Relaxed crystal structures

Cs2SrSiS4 (I-42m), relaxed in r2SCAN:
{"group": "I-42m", "cell": {"a": 8.329, "c": 7.237}, "sites": [["Si", "2a", 0, 0, 0], ["Sr", "2b", 0, 0, 0.5], ["Cs", "4c", 0, 0.5, 0], ["S", "8i", 0.1469, 0.1469, 0.178]]}

Cs2SrSiS4 (P21/c), relaxed in r2SCAN:
{"group": "P2_1/c", "cell": {"a": 11.242, "b": 9.272, "c": 9.264, "beta": 85.37}, "sites": [["Si", "4e", 0.2201, 0.0193, 0.2846], ["S", "4e", 0.1832, 0.9374, 0.4994], ["S", "4e", 0.2122, 0.2499, 0.3009], ["S", "4e", 0.0769, 0.9562, 0.1602], ["S", "4e", 0.3925, 0.9554, 0.1992], ["Sr", "4e", 0.0429, 0.2172, 0.5708], ["Cs", "4e", 0.2792, 0.8979, 0.8482], ["Cs", "4e", 0.4422, 0.2027, 0.5218]]}

Cs2SrSiSe4 (P21/c), relaxed in r2SCAN:
{"group": "P2_1/c", "cell": {"a": 11.68, "b": 9.669, "c": 9.65, "beta": 84.92}, "sites": [["Si", "4e", 0.222, 0.0217, 0.2869], ["Se", "4e", 0.1831, 0.9322, 0.5055], ["Se", "4e", 0.2141, 0.2576, 0.3088], ["Se", "4e", 0.0752, 0.9623, 0.1577], ["Se", "4e", 0.3999, 0.957, 0.1977], ["Sr", "4e", 0.0449, 0.2111, 0.5787], ["Cs", "4e", 0.2828, 0.894, 0.8535], ["Cs", "4e", 0.4411, 0.1994, 0.5235]]}

Cs3SrSiS4I (P21/c), relaxed in r2SCAN:
{"group": "P2_1/c", "cell": {"a": 16.608, "b": 9.269, "c": 9.276, "beta": 87.01}, "sites": [["Si", "4e", 0.1483, 0.0139, 0.29], ["S", "4e", 0.1225, 0.9378, 0.5047], ["S", "4e", 0.1471, 0.2455, 0.2998], ["S", "4e", 0.0492, 0.9544, 0.164], ["S", "4e", 0.263, 0.9403, 0.2113], ["Sr", "4e", 0.0312, 0.2178, 0.5658], ["Cs", "4e", 0.1824, 0.8968, 0.8557], ["Cs", "4e", 0.304, 0.2242, 0.5265], ["Cs", "4e", 0.3924, 0.7755, 0.4943], ["I", "4e", 0.5508, -0.0521, 0.2258]]}

Cs3SrSiSe2S2I (P21/c), relaxed in r2SCAN:
{"group": "P2_1/c", "cell": {"a": 16.373, "b": 9.468, "c": 9.545, "beta": 86.77}, "sites": [["Si", "4e", 0.1568, 0.0167, 0.2878], ["Se", "4e", 0.1315, 0.9323, 0.5101], ["S", "4e", 0.1527, 0.2429, 0.3001], ["Se", "4e", 0.0466, 0.956, 0.1627], ["S", "4e", 0.2708, 0.9428, 0.2055], ["Sr", "4e", 0.0352, 0.2158, 0.5661], ["Cs", "4e", 0.1888, 0.9024, 0.8579], ["Cs", "4e", 0.3112, 0.2308, 0.5287], ["Cs", "4e", 0.3905, 0.7846, 0.4886], ["I", "4e", 0.5518, 0.9594, 0.226]]}

Cs3SrSiS4Br (P21/c), relaxed in r2SCAN:
{"group": "P2_1/c", "cell": {"a": 16.263, "b": 9.182, "c": 9.168, "beta": 86.02}, "sites": [["Si", "4e", 0.1533, 0.0149, 0.2883], ["S", "4e", 0.1252, 0.9382, 0.5054], ["S", "4e", 0.15, 0.2483, 0.2968], ["S", "4e", 0.054, 0.9516, 0.1608], ["S", "4e", 0.2727, 0.9446, 0.2105], ["Sr", "4e", 0.0301, 0.2205, 0.5661], ["Cs", "4e", 0.1941, 0.8947, 0.8533], ["Cs", "4e", 0.3098, 0.2159, 0.5177], ["Cs", "4e", 0.4129, 0.7619, 0.4981], ["Br", "4e", 0.5581, 0.9519, 0.2334]]}

Cs2RbSrSiS4I (P21/c), relaxed in r2SCAN:
{"group": "P2_1/c", "cell": {"a": 15.401, "b": 9.523, "c": 9.466, "beta": 81.55}, "sites": [["Si", "4e", 0.1548, 0.0097, 0.2706], ["S", "4e", 0.1266, 0.9213, 0.4806], ["S", "4e", 0.173, 0.2323, 0.2979], ["S", "4e", 0.0426, 0.9826, 0.1651], ["S", "4e", 0.2678, 0.9163, 0.1571], ["Sr", "4e", 0.0474, 0.2004, 0.5821], ["Cs", "4e", 0.1813, 0.9121, 0.833], ["Cs", "4e", 0.3624, 0.2788, 0.529], ["Rb", "4e", 0.3524, 0.8386, 0.4414], ["I", "4e", 0.543, 1.0431, 0.2612]]}

Cs3SrSiS4I (P21/c), relaxed in r2SCAN:
{"group": "P2_1/c", "cell": {"a": 15.798, "b": 9.605, "c": 9.533, "beta": 82.13}, "sites": [["Si", "4e", 0.1499, 0.014, 0.2767], ["S", "4e", 0.1215, 0.9201, 0.4819], ["S", "4e", 0.1689, 0.2336, 0.3098], ["S", "4e", 0.0414, 0.9917, 0.1673], ["S", "4e", 0.2593, 0.9221, 0.1634], ["Sr", "4e", 0.0479, 0.1947, 0.5911], ["Cs", "4e", 0.1757, 0.911, 0.8404], ["Cs", "4e", 0.3558, 0.2788, 0.5436], ["Cs", "4e", 0.3525, 0.8373, 0.4523], ["I", "4e", 0.5421, 1.0272, 0.2455]]}

Cs2RbSrSiS4Br (P21/c), relaxed in r2SCAN:
{"group": "P2_1/c", "cell": {"a": 15.177, "b": 9.333, "c": 9.379, "beta": 80.45}, "sites": [["Si", "4e", 0.1611, 0.0119, 0.2566], ["S", "4e", 0.1363, 0.9331, 0.4738], ["S", "4e", 0.1668, 0.2411, 0.2712], ["S", "4e", 0.0471, 0.9613, 0.1593], ["S", "4e", 0.2826, 0.9322, 0.1438], ["Sr", "4e", 0.0389, 0.2136, 0.5602], ["Cs", "4e", 0.1895, 0.9051, 0.8154], ["Cs", "4e", 0.3474, 0.2434, 0.4697], ["Rb", "4e", 0.3762, 0.8176, 0.4163], ["Br", "4e", 0.5627, 0.0205, 0.2889]]}

Cs6Sr2Si2S8IBr (P21), relaxed in r2SCAN:
{"group": "P2_1", "cell": {"a": 16.376, "b": 9.238, "c": 9.231, "beta": 86.65}, "sites": [["Si", "2a", 0.1517, 0.0144, 0.0384], ["Si", "2a", 0.1505, 0.4863, 0.5398], ["S", "2a", 0.126, 0.9379, 0.2545], ["S", "2a", 0.1226, 0.5622, 0.7551], ["S", "2a", 0.1497, 0.2466, 0.0472], ["S", "2a", 0.1489, 0.254, 0.5492], ["S", "2a", 0.051, 0.9533, 0.9139], ["S", "2a", 0.0511, 0.5466, 0.4118], ["S", "2a", 0.2685, 0.9419, 0.9589], ["S", "2a", 0.2677, 0.5592, 0.4624], ["Sr", "2a", 0.0321, 0.2186, 0.315], ["Sr", "2a", 0.0302, 0.281, 0.816], ["Cs", "2a", 0.1851, 0.8963, 0.6061], ["Cs", "2a", 0.1894, 0.6038, 0.1026], ["Cs", "2a", 0.3076, 0.2227, 0.275], ["Cs", "2a", 0.3098, 0.2769, 0.7697], ["Cs", "2a", 0.3963, 0.7864, 0.2546], ["Cs", "2a", 0.4046, 0.7418, 0.7307], ["I", "2a", 0.5513, 0.9651, 0.9775], ["Br", "2a", 0.5569, 0.5603, 0.4822]]}

Cs3SrSiS4I (P21), relaxed in r2SCAN:
{"group": "P2_1", "cell": {"a": 6.907, "b": 7.102, "c": 14.677, "beta": 86.42}, "sites": [["Si", "2a", 0.7783, 0.25, 0.1316], ["S", "2a", 0.8689, 0.311, 0.9944], ["S", "2a", 0.0278, 0.1799, 0.2018], ["S", "2a", 0.6443, 0.5048, 0.1815], ["S", "2a", 0.5719, 1.0249, 0.135], ["Sr", "2a", 0.2798, 0.1989, 0.0077], ["Cs", "2a", 0.1812, 0.6763, 0.2075], ["Cs", "2a", 0.3596, 0.2595, 0.3512], ["Cs", "2a", 0.7486, 0.8555, 0.3419], ["I", "2a", 0.7574, 0.2643, 0.532]]}

Cs3SrSiS4I (C2/c), relaxed in r2SCAN:
{"group": "C2/c", "cell": {"a": 32.324, "b": 9.532, "c": 9.47, "beta": 101.68}, "sites": [["Si", "8f", 0.3247, 0.263, 0.3594], ["S", "8f", 0.3117, 0.1736, 0.5532], ["S", "8f", 0.3319, 0.486, 0.3948], ["S", "8f", 0.271, 0.2321, 0.1894], ["S", "8f", 0.3798, 0.1742, 0.3113], ["Sr", "8f", 0.272, 0.4502, 0.6076], ["Cs", "8f", 0.3375, 0.1587, 0.9346], ["Cs", "8f", 0.4204, 0.5181, 0.7162], ["Cs", "8f", 0.4318, 0.0669, 0.6457], ["I", "8f", 0.479, 0.2558, 0.9922]]}
